Relaxed crystal structures

TbCrO4 (I41/amd), relaxed in PBE:
{"group": "I4_1/amd", "origin": 2, "cell": {"a": 7.209, "c": 6.289}, "sites": [["Tb", "4a", 0, 0.75, 0.125], ["Cr", "4b", 0, 0.25, 0.375], ["O", "16h", 0, 0.0681, 0.2017]]}

TbCoO3 (Pnma), relaxed in PBE:
{"group": "Pbnm", "cell": {"a": 5.173, "b": 5.502, "c": 7.429}, "sites": [["Tb", "4c", -0.0202, 0.0729, 0.25], ["Co", "4b", 0.5, 0, 0], ["O", "4c", 0.0983, 0.4737, 0.25], ["O", "8d", 0.6933, 0.3005, 0.0492]]}

TbB3O6 (Ibam), relaxed in PBE:
{"group": "Ibam", "cell": {"a": 6.155, "b": 8.401, "c": 7.828}, "sites": [["Tb", "4a", 0, 0, 0.25], ["B", "4b", 0.5, 0, 0.25], ["B", "8j", 0.1182, 0.3152, 0], ["O", "8j", 0.064, 0.1605, 0], ["O", "16k", 0.1522, 0.4004, 0.1517]]}

LaB3O6 (C2/c), no spin, relaxed in PBE:
{"group": "I2/a", "cell": {"a": 7.995, "b": 8.229, "c": 6.596, "beta": 93.41}, "sites": [["La", "4e", 0.25, 0.048, 0], ["B", "4e", 0.25, 0.4729, 0], ["B", "8f", 0.5224, 0.3196, 0.1031], ["O", "8f", 0.3552, 0.3654, 0.1393], ["O", "8f", 0.6473, 0.4362, 0.1366], ["O", "8f", 0.5466, 0.1657, 0.045]]}

TbB3O6 (R3), relaxed in PBE:
{"group": "R3", "cell": {"a": 6.839, "c": 6.171}, "sites": [["Tb", "3a", 0, 0, 0], ["B", "9b", 0.4419, 0.2946, 0.7787], ["O", "9b", 0.4894, 0.118, 0.706], ["O", "9b", 0.4045, 0.2968, 1.0177]]}

LaB3O6 (R3), no spin, relaxed in PBE:
{"group": "R3", "cell": {"a": 7.001, "c": 6.318}, "sites": [["La", "3a", 0, 0, 0], ["B", "9b", 0.4458, 0.2989, 0.7829], ["O", "9b", 0.49, 0.1225, 0.7173], ["O", "9b", 0.403, 0.3042, 1.016]]}

TbB3O6 (P21), relaxed in PBE:
{"group": "P2_1", "cell": {"a": 4.469, "b": 4.229, "c": 9.596, "beta": 106.89}, "sites": [["Tb", "2a", 0.3507, 0.95, 0.3263], ["B", "2a", 0.7625, 0.4331, 0.1497], ["B", "2a", 0.8261, -0.0918, 0.0017], ["B", "2a", 0.8739, 0.4645, 0.4253], ["O", "2a", 0.9426, 0.3329, 0.2951], ["O", "2a", 0.4339, 0.3524, 0.1254], ["O", "2a", 0.8232, 0.7703, 0.1378], ["O", "2a", 0.8886, 0.2646, 0.034], ["O", "2a", 0.5467, 0.4346, 0.4187], ["O", "2a", 0.9396, 0.8107, 0.4373]]}

TbTaO4 (P2/c), relaxed in PBE:
{"group": "P2/c", "cell": {"a": 5.166, "b": 5.534, "c": 5.359, "beta": 96.64}, "sites": [["Tb", "2e", 0, 0.7663, 0.25], ["Ta", "2f", 0.5, 0.3077, 0.25], ["O", "4g", 0.2696, 0.4356, 0.494], ["O", "4g", 0.2509, 0.0874, 0.1023]]}

TbCrO3 (Pnma), relaxed in PBE:
{"group": "Pbnm", "cell": {"a": 5.278, "b": 5.574, "c": 7.597}, "sites": [["Tb", "4c", -0.0181, 0.0676, 0.25], ["Cr", "4b", 0.5, 0, 0], ["O", "4c", 0.103, 0.4673, 0.25], ["O", "8d", 0.695, 0.3001, 0.0527]]}

TbB3O6 (P63), relaxed in PBE:
{"group": "P6_3", "cell": {"a": 7.054, "c": 4.061}, "sites": [["Tb", "2b", "1/3", "2/3", 0], ["B", "6c", 0.0666, 0.8232, 0.5207], ["O", "6c", 0.0582, 0.8408, -0.1089], ["O", "6c", 0.109, 0.6632, 0.4326]]}

LaB3O6 (P63), no spin, relaxed in PBE:
{"group": "P6_3", "cell": {"a": 7.231, "c": 4.102}, "sites": [["La", "2b", "1/3", "2/3", 0], ["B", "6c", 0.0654, 0.8279, 0.5665], ["O", "6c", 0.0581, 0.8459, -0.0639], ["O", "6c", 0.111, 0.6739, 0.4815]]}
